Relaxed surfaces of AlP (F-43m)

Miller indices refer to the conventional cell with roughly a = 5.4 Å. A slab's termination, or an adsorbate's site, needn't be the most stable one. Unless it was free, the lattice is the bulk crystal's, which may come from another functional.

A (110) slab (11 Al and 11 P atoms), relaxed in r2SCAN+rVV10 with the first 6 atoms held:
22
Lattice="3.8326 0 0 0 5.4202 0 0 0 33.0832" pbc="T T F"
Al 0 0 14.625
P 1.916 1.355 14.625
Al 1.916 2.71 16.542
P 0 4.065 16.542
Al 0 0 18.458
P 1.916 1.355 18.458
P 1.916 1.486 6.658
Al 0 0.365 7.27
Al 1.916 2.671 8.7
P 0 4.043 8.808
P 1.916 1.366 10.708
Al 0 5.406 10.758
Al 1.916 2.691 12.668
P 0 4.062 12.691
Al 1.916 2.691 20.415
P 0 4.062 20.392
Al 0 5.406 22.325
P 1.916 1.366 22.375
P 0 4.043 24.275
Al 1.916 2.671 24.384
Al 0 0.365 25.814
P 1.916 1.486 26.425
